Relaxed crystal structures

Ga4Sb3As (Pmn21), relaxed in r2SCAN+rVV10:
{"group": "Pmn2_1", "cell": {"a": 8.44, "b": 7.304, "c": 6.972}, "sites": [["As", "2a", 0, 0.1692, 0.374], ["Sb", "2a", 0, 0.8386, 0.8737], ["Sb", "4b", 0.2487, 0.6695, 0.3735], ["Ga", "2a", 0, 0.1717, 0.02], ["Ga", "2a", 0, 0.8533, 0.4937], ["Ga", "4b", 0.238, 0.3272, 0.4938]]}

Ga4Sb3As (P63mc), relaxed in r2SCAN+rVV10:
{"group": "P6_3mc", "cell": {"a": 8.447, "c": 6.964}, "sites": [["As", "2b", "1/3", "2/3", 0.374], ["Sb", "6c", 0.8312, 0.1688, 0.3731], ["Ga", "2b", "1/3", "2/3", 0.0197], ["Ga", "6c", 0.8263, 0.1737, 0.993]]}

Ga3Sb2As (Cmc21), relaxed in r2SCAN+rVV10:
{"group": "Cmc2_1", "cell": {"a": 12.585, "b": 7.267, "c": 6.917}, "sites": [["As", "4a", 0, 0.159, 0.372], ["Sb", "8b", 0.336, 0.1673, 0.3709], ["Ga", "4a", 0, 0.151, 0.0135], ["Ga", "8b", 0.3421, 0.1779, 0.989]]}

In2GaAs3 (Cmc21), relaxed in r2SCAN+rVV10:
{"group": "Cmc2_1", "cell": {"a": 12.557, "b": 7.254, "c": 6.879}, "sites": [["Ga", "4a", 0, 0.1613, 0.372], ["In", "8b", 0.3362, 0.1697, 0.3704], ["As", "4a", 0, 0.1486, 0.0134], ["As", "8b", 0.342, 0.1754, 0.9877]]}

InGa2Sb3 (Cmc21), relaxed in r2SCANh:
{"group": "Cmc2_1", "cell": {"a": 13.213, "b": 7.63, "c": 7.261}, "sites": [["In", "4a", 0, 0.1707, 0.374], ["Ga", "8b", 0.3309, 0.1635, 0.3753], ["Sb", "4a", 0, 0.1835, 0.9858], ["Sb", "8b", 0.3252, 0.1594, 0.0083]]}

Ga4Sb3As (C2), relaxed in r2SCAN+rVV10:
{"group": "C2", "cell": {"a": 13.389, "b": 5.997, "c": 11.965, "beta": 116.5}, "sites": [["Ga", "2a", 0, 0.972, 0], ["Ga", "2b", 0, -0.0094, 0.5], ["Ga", "4c", 0.2431, 0.5083, 0.1262], ["Ga", "4c", 0.0067, 0.5058, 0.2474], ["Ga", "4c", 0.243, 0.9767, 0.3635], ["As", "4c", 0.1222, 0.7436, 0.1832], ["Sb", "4c", 0.877, 0.2442, 0.0624], ["Sb", "4c", 0.3723, 0.2428, 0.3087], ["Sb", "4c", 0.1273, 0.2426, 0.437]]}
